Relaxed surfaces of ScMgCBr (P63mc)

Miller indices refer to the conventional cell with roughly a = 3.5 Å, c = 13.5 Å. A slab's termination, or an adsorbate's site, needn't be the most stable one. Unless it was free, the lattice is the bulk crystal's, which may come from another functional.

A (0001) slab (4 Br, 4 C, 4 Mg and 4 Sc atoms), relaxed in r2SCAN with the first 4 atoms held:
16
Lattice="3.5182 0 0 0 6.0937 0 0 0 28.3538" pbc="T T F"
Br 0 0 14.177
Br 1.759 3.047 14.177
Sc 1.759 1.016 16.197
Sc 0 4.062 16.197
Br 0 0.146 7.522
Sc 1.759 5.139 9.494
Sc 0 1.943 9.607
C 0 4.041 10.433
C 1.759 1 10.583
Mg 1.759 3.066 11.612
Mg 0 6.038 11.663
C 0 2.046 17.1
C 1.759 5.077 17.224
Mg 1.759 2.983 18.266
Mg 0 0.123 18.386
Br 1.759 1.207 20.236

A (10-10) slab (8 Br, 8 C, 8 Mg and 8 Sc atoms), relaxed in r2SCAN:
32
Lattice="3.5182 0 0 0 13.4538 0 0 0 27.0873" pbc="T T F"
Br 0 11.667 7.077
Mg 0 9.083 7.811
C 1.759 7.999 8.575
Sc 1.759 13.296 8.69
Sc 0 6.852 9.372
C 0 0.788 9.593
Br 1.759 4.628 9.985
Mg 1.759 1.986 10.533
Mg 1.759 8.771 10.604
Br 1.759 11.364 10.557
C 0 7.668 11.512
Sc 0 13.355 11.622
Sc 1.759 6.634 12.459
C 1.759 0.922 12.597
Br 0 4.584 13.352
Mg 0 8.692 13.505
Mg 0 1.965 13.582
Br 0 11.311 13.736
C 1.759 7.649 14.49
Sc 1.759 13.361 14.629
Sc 0 6.628 15.465
C 0 0.942 15.575
Mg 1.759 2.044 16.483
Br 1.759 4.637 16.531
Mg 1.759 8.713 16.554
Br 1.759 11.355 17.102
C 0 7.515 17.494
Sc 0 0.126 17.715
Sc 1.759 6.569 18.397
C 1.759 1.272 18.512
Mg 0 2.356 19.277
Br 0 4.94 20.011

A (0001) slab (2 Br, 2 C, 2 Mg and 2 Sc atoms), relaxed in r2SCAN with the first 3 atoms held:
8
Lattice="3.5182 0 0 -1.7591 3.0468 0 0 0 25.7142" pbc="T T F"
C 1.759 1.016 10.486
Mg 0 0 11.537
Br 0 0 14.177
Br 0 0 7.51
Sc 0 2.031 9.361
Sc 1.759 1.016 16.147
C 0 2.031 17.197
Mg 0 0 18.225

A (10-12) slab (8 Br, 8 C, 8 Mg and 8 Sc atoms), relaxed in r2SCAN with the first 14 atoms held:
32
Lattice="3.5182 0 0 0 14.7695 0 0 0 27.0186" pbc="T T F"
Br 1.759 3.013 11.242
Br 0 10.398 11.242
C 1.759 13.582 11.57
Mg 1.759 6.736 12.929
Mg 0 14.121 12.929
Sc 1.759 11.819 13.001
C 0 5.36 13.42
Sc 1.759 4.015 13.926
Br 0 1.756 14.018
Br 1.759 9.141 14.018
C 0 12.325 14.345
Mg 0 5.479 15.704
Mg 1.759 12.864 15.704
Sc 0 10.562 15.776
Sc 1.759 14.368 7.766
Br 1.759 11.809 8.15
C 0 0.057 8.871
Mg 1.759 0.642 10.324
Sc 0 13.022 10.262
Mg 0 7.851 10.36
C 1.759 6.635 10.752
Sc 0 5.293 11.195
C 1.759 4.038 16.079
Sc 0 2.729 16.609
Br 1.759 0.45 16.801
C 1.759 11.194 17.044
Br 0 6.577 18.103
Mg 0 11.844 18.236
Mg 1.759 4.374 18.327
C 0 2.782 18.812
Sc 1.759 1.579 19.26
Br 0 14.015 19.894

A (10-13) slab (10 Br, 10 C, 10 Mg and 10 Sc atoms), relaxed in r2SCAN with the first 21 atoms held:
40
Lattice="3.5182 0 0 1.7591 16.2651 0 0 0 29.6013" pbc="T T F"
Br 1.759 2.165 11.775
C 1.759 5.818 11.801
Sc 3.518 4.407 12.07
Sc 3.518 12.254 12.49
Mg 1.759 14.535 12.812
Br 3.518 9.442 13.035
C 1.759 12.524 13.902
Mg 1.759 5.546 14.072
Br 3.518 0.453 14.296
C 3.518 4.106 14.322
Sc 1.759 2.695 14.591
Sc 1.759 10.542 15.011
Mg 3.518 12.822 15.332
Br 1.759 7.729 15.556
C 3.518 10.811 16.422
Mg 3.518 3.834 16.592
C 1.759 2.394 16.842
Br 3.518 15.006 16.816
Sc 3.518 0.982 17.111
Sc 3.518 8.829 17.531
Mg 1.759 11.11 17.853
Br 3.518 13.126 7.657
Sc 3.518 15.68 7.778
C 1.759 15.945 8.94
Sc 1.759 13.889 9.999
Br 1.759 11.243 10.445
Mg 3.518 16.239 10.467
C 3.518 14.241 11.389
Mg 3.518 7.103 11.677
C 1.759 9.228 18.905
Mg 1.759 2.377 19.065
Br 3.518 4.527 19.241
Br 1.759 13.279 19.334
C 3.518 0.743 19.368
Sc 3.518 15.64 19.532
Mg 3.518 9.604 20.161
Mg 3.518 0.29 21.558
C 3.518 15.125 21.755
Sc 1.759 13.785 21.927
Br 3.518 11.525 22.249
